Relaxed crystal structures

RbNa7Co2O6 (C2/m), relaxed in PBE:
{"group": "C2/m", "cell": {"a": 10.715, "b": 4.493, "c": 10.722, "beta": 91.27}, "sites": [["Rb", "2a", 0, 0, 0], ["Na", "2d", 0, 0.5, 0.5], ["Na", "4i", 0.1382, 0, 0.7177], ["Na", "4i", 0.2295, 0, 0.4051], ["Na", "4i", 0.2746, 0, 0.1077], ["Co", "4i", 0.4147, 0, 0.7634], ["O", "4i", 0.3072, 0, 0.8919], ["O", "4i", 0.3205, 0, 0.6068], ["O", "4i", 0.4204, 0, 0.2732]]}

Na4CoO4 (P-1), relaxed in PBE:
{"group": "P-1", "cell": {"a": 5.749, "b": 5.739, "c": 8.789, "alpha": 84.91, "beta": 70.42, "gamma": 68.57}, "sites": [["Co", "2i", 0.0972, 0.7201, 0.2448], ["O", "2i", 0.8258, 0.9757, 0.3794], ["O", "2i", 0.3038, 0.5249, 0.3615], ["O", "2i", -0.0624, 0.5267, 0.1958], ["O", "2i", 0.278, 0.8486, 0.0712], ["Na", "2i", 0.7113, 0.2607, 0.1815], ["Na", "2i", 0.7283, 0.7496, 1.0113], ["Na", "2i", 0.0463, 0.245, 0.4002], ["Na", "2i", 0.5487, 0.734, 0.4289]]}

Rb2CoO3 (Cmcm), relaxed in PBE:
{"group": "Cmcm", "cell": {"a": 12.404, "b": 6.753, "c": 5.901}, "sites": [["Rb", "8g", 0.1502, 0.2856, 0.25], ["Co", "4c", 0, 0.8384, 0.25], ["O", "4a", 0, 0, 0], ["O", "8g", 0.1218, 0.7029, 0.25]]}

Na3CoO4 (I-42m), relaxed in PBE:
{"group": "I-42m", "cell": {"a": 5.094, "c": 9.286}, "sites": [["Co", "2a", 0, 0, 0], ["Na", "2b", 0, 0, 0.5], ["Na", "4d", 0, 0.5, 0.25], ["O", "8i", 0.195, 0.195, 0.1045]]}

RbNa2CoO4 (I-42m), relaxed in PBE:
{"group": "I-42m", "cell": {"a": 5.841, "c": 7.534}, "sites": [["Co", "2a", 0, 0, 0], ["Rb", "2b", 0, 0, 0.5], ["Na", "4d", 0, 0.5, 0.25], ["O", "8i", 0.1697, 0.1697, 0.1295]]}

Rb2NaCoO4 (I-42m), relaxed in PBE:
{"group": "I-42m", "cell": {"a": 5.527, "c": 10.641}, "sites": [["Co", "2a", 0, 0, 0], ["Na", "2b", 0, 0, 0.5], ["Rb", "4d", 0, 0.5, 0.25], ["O", "8i", 0.2008, 0.2008, 0.0734]]}

Co5O8 (F-43m), relaxed in PBE:
{"group": "F-43m", "cell": {"a": 8.044}, "sites": [["Co", "4a", 0, 0, 0], ["Co", "16e", 0.6227, 0.6227, 0.6227], ["O", "16e", 0.8638, 0.8638, 0.8638], ["O", "16e", 0.3914, 0.3914, 0.3914]]}

NaCo5O8 (R-3m), relaxed in PBE:
{"group": "R-3m", "cell": {"a": 5.726, "c": 14.63}, "sites": [["Na", "3a", 0, 0, 0], ["Co", "9d", 0.5, 0, 0.5], ["Co", "6c", 0, 0, 0.3803], ["O", "6c", 0, 0, 0.239], ["O", "18h", 0.1615, 0.8385, 0.0996]]}

NaCo5O8 (F-43m), relaxed in PBE:
{"group": "F-43m", "cell": {"a": 8.212}, "sites": [["Na", "4a", 0, 0, 0], ["Co", "4c", 0.25, 0.25, 0.25], ["Co", "16e", 0.6267, 0.6267, 0.6267], ["O", "16e", 0.3871, 0.3871, 0.3871], ["O", "16e", 0.8541, 0.8541, 0.8541]]}

Na5CoO4 (Pmmn), relaxed in PBE:
{"group": "Pmmn", "origin": 2, "cell": {"a": 7.432, "b": 7.179, "c": 5.451}, "sites": [["Co", "2b", 0.25, 0.75, 0.2177], ["Na", "2a", 0.25, 0.25, 0.1799], ["Na", "8g", 0.5561, 0.4895, 0.2579], ["O", "4e", 0.25, 0.5256, 0.4038], ["O", "4f", 0.5309, 0.25, 0.9696]]}
